Relaxed surfaces of GaV3Cr2 (P-3m1)

Miller indices refer to the conventional cell with roughly a = 4.1 Å, c = 5.1 Å. A slab's termination, or an adsorbate's site, needn't be the most stable one. Unless it was free, the lattice is the bulk crystal's, which may come from another functional.

A (0001) slab (6 Cr, 3 Ga and 9 V atoms), relaxed in PBEsol with the first 6 atoms held:
18
Lattice="4.1179 0 0 -2.0589 3.5662 0 0 0 28.8283" pbc="T T F"
V 0 2.377 12.364
Cr 2.059 1.189 13.036
V 0 0 13.923
Cr 0 2.377 14.81
V 2.059 1.189 15.482
Ga 0 0 16.465
V 0 2.377 7.427
Cr 2.059 1.189 8.131
V 0 0 8.771
Cr 0 2.377 9.727
V 2.059 1.189 10.411
Ga 0 0 11.364
V 0 2.377 17.418
Cr 2.059 1.189 18.132
V 0 0 18.996
Cr 0 2.377 19.894
V 2.059 1.189 20.518
Ga 0 0 21.541

A (0001) slab (12 Cr, 6 Ga and 18 V atoms), relaxed in PBEsol:
36
Lattice="4.1179 0 0 0 7.1323 0 0 0 29.8107" pbc="T T F"
Ga 0 7.114 7.366
V 2.059 5.825 8.3
V 0 2.453 8.355
Cr 2.059 1.133 8.995
Cr 0 4.8 9.093
V 2.059 3.547 9.741
V 0 0.014 9.844
Cr 0 2.376 10.676
Cr 2.059 5.944 10.739
V 2.059 1.189 11.396
V 0 4.757 11.431
Ga 2.059 3.566 12.339
Ga 0 7.131 12.379
V 0 2.379 13.337
V 2.059 5.941 13.356
Cr 2.059 1.192 14.022
Cr 0 4.751 14.026
V 0 0.01 14.917
V 2.059 3.557 14.893
Cr 0 2.374 15.789
Cr 2.059 5.948 15.785
V 2.059 1.187 16.473
V 0 4.757 16.455
Ga 2.059 3.567 17.432
Ga 0 0 17.472
V 0 2.378 18.415
V 2.059 5.941 18.38
Cr 2.059 1.19 19.135
Cr 0 4.754 19.072
V 2.059 3.552 19.967
V 0 0.019 20.069
Cr 2.059 5.898 20.718
Cr 0 2.433 20.815
V 2.059 1.113 21.456
V 0 4.874 21.511
Ga 2.059 3.584 22.445

A (11-20) slab (10 Cr, 5 Ga and 15 V atoms), relaxed in PBEsol:
30
Lattice="5.0836 0 0 0 7.1323 0 0 0 22.7957" pbc="T T F"
Ga 0 0 6.984
V 3.96 2.366 7.337
V 1.124 4.767 7.337
V 2.542 0 7.426
Cr 1.607 2.294 7.424
Cr 3.477 4.839 7.424
V 0.915 1.181 9.295
Cr 3.406 1.204 9.343
Ga 0 3.566 9.337
Cr 1.677 5.928 9.343
V 4.168 5.951 9.295
V 2.542 3.566 9.363
Ga 0 0 11.398
V 2.542 0 11.398
Cr 1.634 2.371 11.398
V 4.096 2.374 11.398
V 0.987 4.758 11.398
Cr 3.45 4.761 11.398
V 2.542 3.566 13.433
V 0.915 1.181 13.5
Cr 3.406 1.204 13.453
Ga 0 3.566 13.459
Cr 1.677 5.928 13.453
V 4.168 5.951 13.5
V 2.542 0 15.369
Cr 1.607 2.294 15.372
Cr 3.477 4.839 15.372
V 3.96 2.366 15.459
V 1.124 4.767 15.459
Ga 0 0 15.812

A (01-12) slab (10 Cr, 5 Ga and 15 V atoms), relaxed in PBEsol:
30
Lattice="4.1179 0 0 0 8.7586 0 0 0 23.0595" pbc="T T F"
Ga 0 0.004 7.25
V 2.059 1.547 7.366
V 2.059 4.421 7.41
Cr 0 5.825 7.507
V 2.059 7.14 7.502
Cr 0 2.893 7.619
Cr 2.059 0.008 9.386
V 0 4.419 9.38
V 0 7.291 9.431
V 0 1.388 9.518
Ga 2.059 2.926 9.485
Cr 2.059 5.797 9.502
V 2.059 7.356 11.398
V 2.059 1.429 11.53
Cr 0 2.906 11.527
Ga 0 5.808 11.53
Cr 0 8.71 11.533
V 2.059 4.26 11.661
V 0 1.47 13.542
V 0 4.325 13.629
Cr 2.059 5.819 13.557
Ga 2.059 8.69 13.574
Cr 2.059 2.85 13.673
V 0 7.197 13.68
Cr 0 8.723 15.441
V 2.059 4.476 15.557
Cr 0 5.791 15.552
V 2.059 7.195 15.65
V 2.059 1.311 15.694
Ga 0 2.854 15.809

A (10-10) slab (8 Cr, 4 Ga and 12 V atoms), relaxed in PBEsol with the first 8 atoms held:
24
Lattice="4.1179 0 0 0 5.0836 0 0 0 27.6359" pbc="T T F"
V 0 0.982 12.035
Cr 0 3.429 12.035
Cr 2.059 1.655 13.224
V 2.059 4.101 13.224
Ga 0 0 14.412
V 0 2.542 14.412
V 2.059 0.982 15.601
Cr 2.059 3.429 15.601
Ga 0 4.99 7.257
V 0 2.425 7.525
V 2.059 0.999 8.42
Cr 2.059 3.37 8.483
V 0 4.053 9.639
Cr 0 1.628 9.656
Ga 2.059 5.077 10.825
V 2.059 2.53 10.873
Cr 0 1.65 16.798
V 0 4.119 16.791
Ga 2.059 0.008 17.975
V 2.059 2.551 18.001
Cr 0 3.487 19.124
V 0 0.979 19.213
Cr 2.059 1.816 20.14
V 2.059 4.132 20.333

A (10-11) slab (10 Cr, 5 Ga and 15 V atoms), relaxed in PBEsol with the first 12 atoms held:
30
Lattice="4.1179 0 0 2.0589 6.2097 0 0 0 27.7978" pbc="T T F"
V 4.118 6.154 11.604
V 2.059 4.194 11.682
V 4.118 2.235 11.759
Ga 4.118 0.066 13.142
Cr 2.059 2.103 13.119
Cr 4.118 4.238 13.164
V 2.059 4.106 14.524
V 4.118 2.146 14.601
V 2.059 0.187 14.679
Cr 4.118 0.055 16.038
Cr 2.059 2.19 16.084
Ga 4.118 4.227 16.061
Ga 4.118 4.114 7.221
Cr 2.059 2.195 7.511
Cr 2.059 6.033 7.468
V 2.059 0.035 8.703
V 4.118 1.998 8.666
V 2.059 4.253 8.796
Ga 2.059 2.104 10.216
Cr 4.118 0.078 10.278
Cr 4.118 4.162 10.266
V 4.118 2.056 17.445
V 2.059 0.094 17.509
V 2.059 4.355 17.597
Cr 4.118 0.156 19.014
Ga 2.059 2.191 18.988
Cr 4.118 4.183 19.002
V 2.059 4.41 20.328
V 4.118 6.135 20.329
V 4.118 2.136 20.461

A (01-11) slab (20 Cr, 10 Ga and 30 V atoms), relaxed in PBEsol:
60
Lattice="4.1179 0 0 0 12.4194 0 0 0 29.1572" pbc="T T F"
V 0 2.292 7.563
Cr 2.059 3.55 7.949
Cr 0 9.488 8.105
V 0 4.761 8.43
V 2.059 10.81 8.413
Ga 2.059 6.351 8.471
Ga 0 12.365 8.638
V 2.059 1.468 9.082
V 0 7.609 9.287
Cr 0 2.729 9.778
Cr 2.059 8.89 9.786
V 2.059 4.182 10.214
V 0 10.29 10.199
Cr 2.059 11.695 10.585
Cr 0 5.538 10.693
V 0 0.54 11.225
V 2.059 6.78 11.209
Ga 2.059 2.045 11.614
Ga 0 8.26 11.728
V 0 3.526 12.088
V 2.059 9.726 12.085
Cr 0 10.987 12.647
Cr 2.059 4.775 12.676
V 0 6.175 13.14
V 2.059 12.379 13.092
Cr 0 1.371 13.552
Cr 2.059 7.587 13.597
V 2.059 2.606 14.149
V 0 8.82 14.196
Ga 0 4.096 14.579
Ga 2.059 10.306 14.579
V 2.059 5.586 15.008
V 0 11.792 14.961
Cr 2.059 0.605 15.56
Cr 0 6.821 15.605
V 0 2.017 16.018
V 2.059 8.233 16.065
Cr 2.059 3.417 16.481
Cr 0 9.624 16.511
V 0 4.666 17.069
V 2.059 10.885 17.072
Ga 0 12.352 17.429
Ga 2.059 6.147 17.543
V 2.059 1.412 17.948
V 0 7.652 17.933
Cr 0 2.654 18.465
Cr 2.059 8.917 18.573
V 2.059 4.01 18.944
V 0 10.322 18.958
Cr 0 5.463 19.38
Cr 2.059 11.721 19.371
V 0 0.583 19.871
V 2.059 6.724 20.075
Ga 0 8.247 20.519
Ga 2.059 1.841 20.686
V 0 3.431 20.728
V 2.059 9.801 20.744
Cr 0 11.123 21.052
Cr 2.059 4.642 21.208
V 0 5.9 21.594

A (10-12) slab (10 Cr, 5 Ga and 15 V atoms), relaxed in PBEsol with the first 12 atoms held:
30
Lattice="4.1179 0 0 0 8.7586 0 0 0 24.8312" pbc="T T F"
V 0 0.444 10.51
Cr 2.059 4.879 10.588
Cr 0 6.877 11.342
V 2.059 2.553 11.42
Ga 2.059 0.047 12
V 0 4.426 12
V 2.059 6.299 12.579
Cr 0 1.975 12.657
Cr 2.059 3.972 13.412
V 0 8.407 13.49
V 2.059 1.522 14.069
Ga 0 5.901 14.069
V 2.059 8.595 7.403
Ga 2.059 5.976 7.728
V 0 1.341 7.96
Cr 0 7.865 8.521
V 2.059 3.598 8.558
V 0 5.433 9.223
Cr 2.059 1.089 9.279
Ga 0 2.939 9.934
V 2.059 7.364 9.901
V 0 3.428 14.723
Cr 2.059 7.846 14.671
Cr 0 1.022 15.473
V 2.059 5.467 15.545
V 0 7.426 16.109
Ga 2.059 2.991 16.247
Cr 0 4.913 16.58
V 2.059 0.277 16.781
Cr 2.059 7.033 17.254

A (11-21) slab (24 Cr, 12 Ga and 36 V atoms), relaxed in PBEsol:
72
Lattice="6.5421 0 0 1.2337 11.959 0 0 0 26.0101" pbc="T T F"
Ga 6.516 0.205 7.347
V 3.6 3.524 7.816
V 7.488 9.543 7.778
Cr 2.494 1.164 8.095
Cr 6.486 7.114 8.116
V 3.201 10.813 8.33
V 5.827 4.827 8.371
Cr 5.277 2.39 8.647
Cr 2.623 8.405 8.68
V 1.832 5.966 8.761
V 5.651 11.933 8.776
Ga 1.312 3.457 9.05
Ga 5.195 9.381 9.01
V 4.625 6.903 9.472
V 0.778 1.001 9.588
Cr 3.901 4.563 9.828
Cr 1.226 10.56 9.802
V 3.266 2.153 10.146
V 7.139 8.109 10.137
Cr 6.583 5.681 10.482
Cr 3.904 11.665 10.499
V 5.853 3.327 10.742
V 3.17 9.299 10.718
Ga 5.23 0.834 11.085
Ga 2.585 6.814 11.077
V 5.925 10.308 11.442
V 2.061 4.336 11.469
Cr 1.301 2.01 11.741
Cr 5.173 7.972 11.719
V 4.565 5.538 12.07
V 1.901 11.511 12.064
Cr 3.983 3.107 12.404
Cr 1.301 9.085 12.389
V 3.196 0.764 12.654
V 7.073 6.752 12.653
Ga 6.549 4.26 13.018
Ga 3.881 10.227 12.992
V 6 1.764 13.356
V 3.357 7.735 13.357
Cr 2.587 5.402 13.621
Cr 6.448 11.38 13.606
V 1.987 2.976 13.946
V 5.865 8.949 13.94
Cr 1.353 0.518 14.269
Cr 5.257 6.515 14.291
V 1.827 10.151 14.542
V 4.505 4.179 14.568
Ga 3.966 1.694 14.925
Ga 1.303 7.673 14.933
V 0.718 5.188 15.292
V 4.577 11.16 15.268
Cr 6.526 2.822 15.511
Cr 3.847 8.806 15.528
V 5.93 0.375 15.864
V 3.291 6.378 15.873
Cr 2.662 3.927 16.208
Cr 6.529 9.924 16.183
V 1.877 1.526 16.422
V 5.805 7.584 16.538
Ga 5.235 5.106 17
Ga 2.576 11.03 16.961
V 4.779 2.553 17.234
V 2.056 8.521 17.249
Cr 1.265 6.082 17.33
Cr 3.919 0.138 17.363
V 4.603 9.66 17.639
V 0.687 3.674 17.68
Cr 0.16 1.364 17.915
Cr 3.944 7.373 17.894
V 2.942 4.944 18.232
V 6.83 10.963 18.194
Ga 2.68 2.323 18.663
